Relaxed structures from a DFT study of Ru(Me-amd)2 adsorbed on Ru/Si-terminated CsCl-type RuSi(110)

They can include metastable forms and reference structures, such as a clean host or a free molecule. Learned potentials proposed many of the starting structures, and made any amorphous part.

A slab (C8H18N4Ru57Si56), relaxed in rev-vdW-DF2 with the first 56 atoms held:
143
Lattice="14.3579 0 0 -4.786 11.8446 0 0 0 25" pbc="T T F"
Si 3.59 0 6
Si 10.768 0 6
Ru 1.196 0.846 6
Ru 8.375 0.846 6
Si 5.982 1.692 6
Si 13.161 1.692 6
Ru 3.59 2.538 6
Ru 10.768 2.538 6
Si 1.196 3.384 6
Si 8.375 3.384 6
Ru -1.196 4.23 6
Ru 5.982 4.23 6
Si 3.59 5.076 6
Si 10.768 5.076 6
Ru 1.196 5.922 6
Ru 8.375 5.922 6
Si -1.196 6.768 6
Si 5.982 6.768 6
Ru 3.59 7.614 6
Ru 10.768 7.614 6
Si 1.197 8.46 6
Si 8.375 8.46 6
Ru -1.196 9.306 6
Ru 5.982 9.306 6
Si -3.59 10.152 6
Si 3.59 10.152 6
Ru 1.197 10.999 6
Ru 8.375 10.999 6
Si 0 0 8.072
Si 7.179 0 8.072
Ru 4.786 0.846 8.072
Ru 11.965 0.846 8.072
Si 2.393 1.692 8.072
Si 9.572 1.692 8.072
Ru 0 2.538 8.072
Ru 7.179 2.538 8.072
Si 4.786 3.384 8.072
Si 11.965 3.384 8.072
Ru 2.393 4.23 8.072
Ru 9.572 4.23 8.072
Si 0 5.076 8.072
Si 7.179 5.076 8.072
Ru -2.393 5.922 8.072
Ru 4.786 5.922 8.072
Si 2.393 6.768 8.072
Si 9.572 6.768 8.072
Ru 0 7.614 8.072
Ru 7.179 7.614 8.072
Si -2.393 8.46 8.072
Si 4.786 8.46 8.072
Ru 2.393 9.306 8.072
Ru 9.572 9.306 8.072
Si 0 10.152 8.072
Si 7.179 10.152 8.072
Ru -2.393 10.999 8.072
Ru 4.786 10.999 8.072
Ru 8.38 0.839 10.084
Ru 3.572 2.518 10.081
Ru 10.771 2.553 10.074
Ru -1.172 4.208 10.09
Ru 5.97 4.225 10.08
Ru 1.197 5.923 10.067
Ru 8.377 5.919 10.087
Ru 3.596 7.628 10.083
Ru 10.739 7.65 10.096
Ru -1.212 9.325 10.096
Ru 6.007 9.316 10.079
Ru 1.189 10.99 10.074
Ru 8.42 10.966 10.129
Si 3.593 0.003 10.223
Ru 1.186 0.854 10.174
Si 5.993 1.698 10.166
Si 13.167 1.705 10.233
Si 1.202 3.395 10.223
Si 8.38 3.382 10.184
Si 3.606 5.09 10.164
Si 10.762 5.078 10.172
Si -1.192 6.771 10.168
Si 5.982 6.768 10.173
Si 8.369 8.447 10.215
Si 1.206 8.455 10.177
Si -3.585 10.148 10.24
Si 3.585 10.151 10.185
Si 5.965 11.836 10.159
Ru 11.88 0.825 12.095
Ru 4.86 0.871 12.111
Ru 7.188 2.547 12.115
Ru 9.562 4.228 12.126
Ru 2.459 4.286 12.1
Ru 4.798 5.939 12.121
Ru 11.958 5.931 12.092
Ru 0.025 7.596 12.113
Ru 7.145 7.59 12.121
Ru 2.382 9.312 12.123
Ru 4.781 10.97 12.121
Si 11.919 3.406 12.195
Si 0.014 5.122 12.215
Si 9.554 6.717 12.247
Si -2.331 8.412 12.229
Si 0.015 10.144 12.19
Ru -2.369 10.891 12.243
Si 7.235 0.016 12.333
Si 9.509 1.662 12.336
Si 2.561 1.805 12.271
Ru -0.073 2.675 12.273
Si 4.838 3.428 12.343
Si 7.158 5.058 12.329
Si 2.433 6.809 12.341
Si 4.758 8.448 12.31
Ru 9.618 9.267 12.253
Si 7.158 10.129 12.256
Si 9.387 11.764 12.275
Ru 1.253 0.883 13.921
N -0.07 2.413 14.402
N 9.852 9.505 14.383
N -2.58 10.932 14.388
H 12.429 1.424 14.558
H 8.33 8.078 14.595
H -0.616 11.621 14.65
C -3.656 10.281 15.029
C 13.029 2.151 15.125
C 0.864 3.113 15.216
H 12.435 3.076 15.235
C 8.788 8.883 15.182
H -0.884 9.945 15.214
C -1.323 10.957 15.166
H 3.94 2.815 15.29
N 1.906 2.362 15.364
H -0.363 4.854 15.403
H 1.381 5.179 15.438
H 7.992 9.616 15.412
C 0.6 4.475 15.769
C 3.124 2.767 16.031
H 13.243 1.732 16.126
H 9.17 8.456 16.121
H -1.464 11.334 16.189
H 3.032 3.748 16.522
C -3.782 10.473 16.527
H 3.401 2.012 16.782
H 9.522 10.557 16.816
H -3.275 11.388 16.848
H 0.591 4.47 16.871
H -3.35 9.625 17.085

A slab (C8H18N4Ru57Si56), relaxed in rev-vdW-DF2 with the first 56 atoms held:
143
Lattice="14.3579 0 0 -4.786 11.8446 0 0 0 25" pbc="T T F"
Si 3.59 0 6
Si 10.768 0 6
Ru 1.196 0.846 6
Ru 8.375 0.846 6
Si 5.982 1.692 6
Si 13.161 1.692 6
Ru 3.59 2.538 6
Ru 10.768 2.538 6
Si 1.196 3.384 6
Si 8.375 3.384 6
Ru -1.196 4.23 6
Ru 5.982 4.23 6
Si 3.59 5.076 6
Si 10.768 5.076 6
Ru 1.196 5.922 6
Ru 8.375 5.922 6
Si -1.196 6.768 6
Si 5.982 6.768 6
Ru 3.59 7.614 6
Ru 10.768 7.614 6
Si 1.197 8.46 6
Si 8.375 8.46 6
Ru -1.196 9.306 6
Ru 5.982 9.306 6
Si -3.59 10.152 6
Si 3.59 10.152 6
Ru 1.197 10.999 6
Ru 8.375 10.999 6
Si 0 0 8.072
Si 7.179 0 8.072
Ru 4.786 0.846 8.072
Ru 11.965 0.846 8.072
Si 2.393 1.692 8.072
Si 9.572 1.692 8.072
Ru 0 2.538 8.072
Ru 7.179 2.538 8.072
Si 4.786 3.384 8.072
Si 11.965 3.384 8.072
Ru 2.393 4.23 8.072
Ru 9.572 4.23 8.072
Si 0 5.076 8.072
Si 7.179 5.076 8.072
Ru -2.393 5.922 8.072
Ru 4.786 5.922 8.072
Si 2.393 6.768 8.072
Si 9.572 6.768 8.072
Ru 0 7.614 8.072
Ru 7.179 7.614 8.072
Si -2.393 8.46 8.072
Si 4.786 8.46 8.072
Ru 2.393 9.306 8.072
Ru 9.572 9.306 8.072
Si 0 10.152 8.072
Si 7.179 10.152 8.072
Ru -2.393 10.999 8.072
Ru 4.786 10.999 8.072
Ru 8.374 0.855 10.083
Ru 10.783 2.547 10.071
Ru 3.564 2.575 10.117
Ru -1.17 4.205 10.108
Ru 5.969 4.231 10.079
Ru 1.229 5.883 10.099
Ru 8.38 5.912 10.083
Ru 3.586 7.623 10.083
Ru 10.773 7.623 10.068
Ru -1.223 9.344 10.108
Ru 5.998 9.315 10.079
Ru 1.196 10.988 10.077
Ru 8.4 11.022 10.093
Ru 1.22 0.848 10.172
Si 5.994 1.7 10.16
Si 13.162 1.684 10.232
Si 1.198 3.382 10.234
Si 8.379 3.382 10.183
Si 3.601 5.087 10.209
Si 10.759 5.079 10.178
Si -1.202 6.762 10.166
Si 5.984 6.772 10.167
Si 8.362 8.45 10.165
Si 1.202 8.461 10.174
Si -3.595 10.153 10.224
Si 3.584 10.154 10.185
Si -1.196 11.84 10.223
Si 5.973 11.84 10.165
Ru 11.883 0.827 12.121
Ru 4.853 0.867 12.103
Ru 7.172 2.56 12.119
Ru 9.573 4.206 12.122
Ru 11.937 5.936 12.109
Ru 4.815 5.957 12.114
Ru 0.005 7.601 12.089
Ru 7.165 7.594 12.116
Ru 2.396 9.31 12.128
Ru 9.517 9.251 12.102
Ru 4.779 10.991 12.112
Si 11.945 3.386 12.186
Ru 2.377 4.234 12.242
Si -0.054 5.116 12.218
Si 2.407 6.812 12.231
Si -2.377 8.431 12.196
Si 0.025 10.129 12.211
Si 7.235 0.03 12.329
Si 2.527 1.733 12.256
Si 9.495 1.664 12.345
Ru 0.001 2.618 12.261
Si 4.809 3.405 12.256
Si 7.192 5.08 12.316
Si 9.515 6.702 12.306
Si 4.802 8.48 12.325
Si 7.117 10.1 12.349
Ru -2.347 10.922 12.286
Si 9.353 11.718 12.329
Ru 1.067 0.822 14.013
N 0.2 2.727 14.408
N 2.145 4.116 14.371
H 10.513 8.939 14.387
N -2.336 11.175 14.414
H 3.727 5.492 14.506
H 4.242 0.455 14.585
H 12.588 2.052 14.716
C 1.253 3.429 15.043
H -1.52 3.788 15.061
C -1.078 2.78 15.156
C 3.2 4.781 15.153
H 9.099 9.645 15.222
C 10.194 9.571 15.228
C -3.498 10.907 15.188
C -1.118 11.551 15.154
H -0.487 10.651 15.267
H 3.942 4.045 15.51
N 1.004 0.075 16.038
H 2.789 5.332 16.012
H 3.405 0.113 16.142
H -0.959 2.548 16.221
H 10.497 9.056 16.159
H 8.458 11.589 16.273
C 1.326 3.359 16.55
H 0.84 2.456 16.924
H 2.369 3.326 16.884
C 9.379 11.761 16.858
H 0.851 4.239 17.015
H 14.018 0.812 17.476
H 9.511 10.909 17.546

A slab (C8H18N4Ru57Si56), relaxed in rev-vdW-DF2 with the first 56 atoms held:
143
Lattice="14.3579 0 0 -4.786 11.8446 0 0 0 25" pbc="T T F"
Si 3.59 0 6
Si 10.768 0 6
Ru 1.196 0.846 6
Ru 8.375 0.846 6
Si 5.982 1.692 6
Si 13.161 1.692 6
Ru 3.59 2.538 6
Ru 10.768 2.538 6
Si 1.196 3.384 6
Si 8.375 3.384 6
Ru -1.196 4.23 6
Ru 5.982 4.23 6
Si 3.59 5.076 6
Si 10.768 5.076 6
Ru 1.196 5.922 6
Ru 8.375 5.922 6
Si -1.196 6.768 6
Si 5.982 6.768 6
Ru 3.59 7.614 6
Ru 10.768 7.614 6
Si 1.197 8.46 6
Si 8.375 8.46 6
Ru -1.196 9.306 6
Ru 5.982 9.306 6
Si -3.59 10.152 6
Si 3.59 10.152 6
Ru 1.197 10.999 6
Ru 8.375 10.999 6
Si 0 0 8.072
Si 7.179 0 8.072
Ru 4.786 0.846 8.072
Ru 11.965 0.846 8.072
Si 2.393 1.692 8.072
Si 9.572 1.692 8.072
Ru 0 2.538 8.072
Ru 7.179 2.538 8.072
Si 4.786 3.384 8.072
Si 11.965 3.384 8.072
Ru 2.393 4.23 8.072
Ru 9.572 4.23 8.072
Si 0 5.076 8.072
Si 7.179 5.076 8.072
Ru -2.393 5.922 8.072
Ru 4.786 5.922 8.072
Si 2.393 6.768 8.072
Si 9.572 6.768 8.072
Ru 0 7.614 8.072
Ru 7.179 7.614 8.072
Si -2.393 8.46 8.072
Si 4.786 8.46 8.072
Ru 2.393 9.306 8.072
Ru 9.572 9.306 8.072
Si 0 10.152 8.072
Si 7.179 10.152 8.072
Ru -2.393 10.999 8.072
Ru 4.786 10.999 8.072
Ru 1.229 0.817 10.124
Ru 8.365 0.837 10.075
Ru 10.77 2.533 10.083
Ru -1.195 4.242 10.075
Ru 5.966 4.213 10.09
Ru 1.219 5.883 10.105
Ru 8.365 5.92 10.076
Ru 3.587 7.605 10.071
Ru 10.773 7.609 10.083
Ru -1.23 9.347 10.098
Ru 5.98 9.316 10.082
Ru 1.179 11.018 10.102
Ru 8.394 11.002 10.082
Si 3.592 0.012 10.237
Si 5.988 1.698 10.225
Si 13.148 1.682 10.16
Ru 3.576 2.552 10.169
Si 1.194 3.381 10.222
Si 8.384 3.392 10.163
Si 3.596 5.08 10.219
Si 10.772 5.076 10.184
Si -1.204 6.766 10.171
Si 5.998 6.777 10.169
Si 1.204 8.461 10.166
Si 8.375 8.46 10.169
Si -3.598 10.148 10.216
Si 3.599 10.15 10.178
Si 5.979 11.843 10.184
Ru 11.963 0.826 12.119
Ru -0.083 2.524 12.101
Ru 7.257 2.565 12.118
Ru 9.569 4.242 12.112
Ru 11.96 5.915 12.127
Ru 4.845 5.964 12.109
Ru -0.011 7.625 12.086
Ru 7.194 7.634 12.118
Ru 2.424 9.291 12.112
Ru 9.543 9.276 12.12
Ru 4.785 11.009 12.123
Si 7.203 0.002 12.21
Ru 4.811 0.786 12.237
Si -0.012 5.103 12.204
Si 2.376 6.803 12.193
Si -2.414 8.412 12.218
Si 0.059 10.109 12.181
Ru -2.364 10.996 12.25
Si 2.206 1.615 12.313
Si 9.633 1.713 12.333
Si 11.886 3.355 12.319
Si 4.942 3.463 12.285
Ru 2.367 4.314 12.272
Si 9.553 6.744 12.326
Si 4.843 8.508 12.315
Si 7.163 10.149 12.321
Si 9.537 11.813 12.278
Si 7.223 5.12 12.35
Ru 3.545 2.445 14.019
N 4.61 0.64 14.421
N 2.66 4.296 14.38
N -1.976 10.947 14.381
H 0.032 3.604 14.463
H 4.34 5.597 14.478
H 6.23 1.945 14.733
H -3.846 10.085 14.741
C -0.885 11.404 14.957
H 6.605 0.258 15.123
C 3.445 5.336 15.071
H -2.492 8.987 15.061
C 5.819 1.031 15.182
C 2.028 3.33 15.215
H 2.823 6.244 15.164
C -2.828 10.035 15.152
C 0.55 3.166 15.327
H 0.255 2.111 15.413
N 2.931 2.757 16.039
H 0.753 10.509 15.985
H 3.763 4.985 16.063
H 5.582 1.238 16.238
H 0.2 3.695 16.233
H -2.867 10.31 16.218
C -0.309 10.725 16.174
H -0.807 9.773 16.373
H 1.894 0.929 16.509
C 2.453 1.758 16.981
H -0.356 11.344 17.081
H 3.309 1.343 17.529
H 1.786 2.235 17.719

A slab (C8H18N4Ru57Si56), relaxed in rev-vdW-DF2 with the first 56 atoms held:
143
Lattice="14.3579 0 0 -4.786 11.8446 0 0 0 25" pbc="T T F"
Si 3.59 0 6
Si 10.768 0 6
Ru 1.196 0.846 6
Ru 8.375 0.846 6
Si 5.982 1.692 6
Si 13.161 1.692 6
Ru 3.59 2.538 6
Ru 10.768 2.538 6
Si 1.196 3.384 6
Si 8.375 3.384 6
Ru -1.196 4.23 6
Ru 5.982 4.23 6
Si 3.59 5.076 6
Si 10.768 5.076 6
Ru 1.196 5.922 6
Ru 8.375 5.922 6
Si -1.196 6.768 6
Si 5.982 6.768 6
Ru 3.59 7.614 6
Ru 10.768 7.614 6
Si 1.197 8.46 6
Si 8.375 8.46 6
Ru -1.196 9.306 6
Ru 5.982 9.306 6
Si -3.59 10.152 6
Si 3.59 10.152 6
Ru 1.197 10.999 6
Ru 8.375 10.999 6
Si 0 0 8.072
Si 7.179 0 8.072
Ru 4.786 0.846 8.072
Ru 11.965 0.846 8.072
Si 2.393 1.692 8.072
Si 9.572 1.692 8.072
Ru 0 2.538 8.072
Ru 7.179 2.538 8.072
Si 4.786 3.384 8.072
Si 11.965 3.384 8.072
Ru 2.393 4.23 8.072
Ru 9.572 4.23 8.072
Si 0 5.076 8.072
Si 7.179 5.076 8.072
Ru -2.393 5.922 8.072
Ru 4.786 5.922 8.072
Si 2.393 6.768 8.072
Si 9.572 6.768 8.072
Ru 0 7.614 8.072
Ru 7.179 7.614 8.072
Si -2.393 8.46 8.072
Si 4.786 8.46 8.072
Ru 2.393 9.306 8.072
Ru 9.572 9.306 8.072
Si 0 10.152 8.072
Si 7.179 10.152 8.072
Ru -2.393 10.999 8.072
Ru 4.786 10.999 8.072
Ru 1.196 0.853 10.081
Ru 8.381 0.852 10.067
Ru 3.608 2.544 10.08
Ru 10.754 2.569 10.103
Ru -1.2 4.216 10.073
Ru 6 4.251 10.095
Ru 1.197 5.922 10.083
Ru 3.593 7.628 10.073
Ru 10.751 7.594 10.095
Ru -1.214 9.301 10.08
Ru 5.997 9.276 10.103
Ru 1.197 10.992 10.081
Ru 8.37 10.993 10.067
Si 3.59 0 10.18
Si 10.768 0 10.166
Si 5.967 1.679 10.162
Si 13.171 1.688 10.178
Si 1.193 3.386 10.184
Si 8.378 3.386 10.222
Si 3.576 5.071 10.165
Si 10.778 5.08 10.229
Ru 8.376 5.923 10.183
Si -1.182 6.774 10.165
Si 5.973 6.765 10.229
Si 1.201 8.459 10.184
Si 8.373 8.459 10.221
Si -3.574 10.166 10.162
Si 3.58 10.156 10.178
Ru 4.773 0.827 12.121
Ru 11.984 0.832 12.105
Ru 0.005 2.543 12.125
Ru 7.124 2.481 12.095
Ru 2.388 4.209 12.118
Ru -2.299 5.938 12.111
Ru 4.693 5.907 12.111
Ru 0.005 7.636 12.118
Ru 2.388 9.301 12.125
Ru 9.628 9.364 12.095
Ru -2.38 11.018 12.121
Ru 4.767 11.013 12.105
Si 9.591 1.652 12.181
Si 11.995 3.381 12.213
Si 4.756 8.464 12.213
Si 7.16 10.193 12.18
Si 0.042 0.05 12.31
Si 2.401 1.695 12.315
Si 4.745 3.346 12.328
Ru 9.622 4.131 12.269
Si 7.009 4.968 12.296
Si 0.071 5.103 12.342
Si 2.323 6.742 12.342
Si 9.743 6.877 12.294
Ru 7.13 7.715 12.269
Si -2.351 8.499 12.328
Si -0.008 10.15 12.315
Si 2.351 11.795 12.31
Ru 8.376 5.924 14
N 9.313 4.103 14.39
N 7.444 7.747 14.389
H 7.707 2.742 14.516
H 9.054 9.101 14.511
H 9.257 2.093 15.116
C 8.625 2.998 15.073
C 8.136 8.85 15.069
H 7.507 9.758 15.111
H 11.525 2.865 15.208
C 10.357 4.658 15.181
C 6.4 7.195 15.181
H 5.253 9.001 15.229
H 5.574 4.137 15.344
N 6.633 5.934 15.335
N 10.12 5.918 15.334
H 11.186 7.712 15.334
H 4.308 7.53 15.535
H 12.446 4.34 15.566
C 11.48 3.835 15.721
C 5.277 8.019 15.721
C 5.743 5.007 15.998
C 11.007 6.849 15.995
H 8.347 3.297 16.1
H 8.412 8.551 16.097
H 4.768 5.455 16.24
H -2.38 6.401 16.253
H 11.358 3.658 16.803
H 5.38 8.168 16.808
H 6.212 4.646 16.927
H 10.53 7.222 16.916

A slab (C8H18N4Ru57Si56), relaxed in rev-vdW-DF2 with the first 56 atoms held:
143
Lattice="14.3579 0 0 -4.786 11.8446 0 0 0 25" pbc="T T F"
Si 3.59 0 6
Si 10.768 0 6
Ru 1.196 0.846 6
Ru 8.375 0.846 6
Si 5.982 1.692 6
Si 13.161 1.692 6
Ru 3.59 2.538 6
Ru 10.768 2.538 6
Si 1.196 3.384 6
Si 8.375 3.384 6
Ru -1.196 4.23 6
Ru 5.982 4.23 6
Si 3.59 5.076 6
Si 10.768 5.076 6
Ru 1.196 5.922 6
Ru 8.375 5.922 6
Si -1.196 6.768 6
Si 5.982 6.768 6
Ru 3.59 7.614 6
Ru 10.768 7.614 6
Si 1.197 8.46 6
Si 8.375 8.46 6
Ru -1.196 9.306 6
Ru 5.982 9.306 6
Si -3.59 10.152 6
Si 3.59 10.152 6
Ru 1.197 10.999 6
Ru 8.375 10.999 6
Si 0 0 8.072
Si 7.179 0 8.072
Ru 4.786 0.846 8.072
Ru 11.965 0.846 8.072
Si 2.393 1.692 8.072
Si 9.572 1.692 8.072
Ru 0 2.538 8.072
Ru 7.179 2.538 8.072
Si 4.786 3.384 8.072
Si 11.965 3.384 8.072
Ru 2.393 4.23 8.072
Ru 9.572 4.23 8.072
Si 0 5.076 8.072
Si 7.179 5.076 8.072
Ru -2.393 5.922 8.072
Ru 4.786 5.922 8.072
Si 2.393 6.768 8.072
Si 9.572 6.768 8.072
Ru 0 7.614 8.072
Ru 7.179 7.614 8.072
Si -2.393 8.46 8.072
Si 4.786 8.46 8.072
Ru 2.393 9.306 8.072
Ru 9.572 9.306 8.072
Si 0 10.152 8.072
Si 7.179 10.152 8.072
Ru -2.393 10.999 8.072
Ru 4.786 10.999 8.072
Ru 1.197 0.848 10.079
Ru 8.334 0.891 10.101
Ru 3.602 2.542 10.082
Ru 10.761 2.543 10.084
Ru -1.206 4.227 10.076
Ru 5.97 4.227 10.134
Ru 1.195 5.915 10.087
Ru 3.604 7.57 10.108
Ru 10.72 7.585 10.092
Ru -1.216 9.285 10.077
Ru 5.983 9.288 10.078
Ru 1.188 10.997 10.08
Ru 8.368 10.985 10.063
Si 10.776 0.003 10.166
Si 5.971 1.685 10.215
Si 13.173 1.685 10.174
Si 1.193 3.381 10.17
Si 8.393 3.386 10.242
Si 3.578 5.067 10.216
Si 10.771 5.077 10.236
Ru 8.346 5.899 10.156
Si -1.188 6.776 10.167
Si 5.983 6.782 10.238
Si 1.196 8.464 10.179
Si 8.375 8.466 10.234
Si -3.577 10.159 10.167
Si 3.585 10.159 10.167
Si -1.198 11.843 10.17
Ru 4.752 0.82 12.122
Ru 12.013 0.82 12.11
Ru 0.005 2.547 12.116
Ru 2.363 4.19 12.122
Ru -2.32 5.962 12.112
Ru 0.014 7.63 12.12
Ru 2.391 9.319 12.11
Ru 9.628 9.374 12.112
Ru -2.369 11.004 12.115
Ru 4.775 11.029 12.092
Si 9.638 1.632 12.231
Ru 7.205 2.55 12.242
Si 4.763 3.36 12.204
Si 12.024 3.376 12.206
Ru 9.664 4.068 12.247
Si 7.101 5.025 12.207
Ru 4.79 5.959 12.242
Si 2.351 6.769 12.239
Ru 7.061 7.741 12.238
Si 4.739 8.533 12.229
Si 7.179 10.194 12.202
Si 2.381 11.812 12.239
Si 0.066 0.057 12.346
Si 0.031 5.085 12.337
Si -0.011 10.136 12.327
Si 2.364 1.663 12.35
Si 9.763 6.916 12.35
Si -2.346 8.503 12.36
Ru 8.367 5.912 13.868
N 7.458 2.701 14.378
N 9.346 4.165 14.4
N 5.039 6.119 14.377
N 7.044 7.42 14.391
H 5.878 1.324 14.517
H 3.225 5.071 14.516
H 11.295 4.922 14.581
H 8.408 9.005 14.573
C 8.337 3.427 15.041
C 6.017 6.709 15.037
C 6.46 1.978 15.176
C 10.591 4.34 15.187
C 4.029 5.413 15.176
C 7.62 8.539 15.175
H 11.047 3.359 15.414
H 6.846 9.297 15.393
H 5.749 2.672 15.66
H 4.454 4.518 15.666
H 3.588 6.066 15.947
H 6.931 1.352 15.952
H 10.428 4.893 16.125
H 8.081 8.206 16.118
C 6.024 6.692 16.55
C 8.318 3.437 16.554
H 7.291 3.417 16.934
H 5.649 5.738 16.935
H 7.031 6.842 16.95
H 8.838 2.551 16.958
H 8.808 4.327 16.958
H 5.375 7.489 16.953
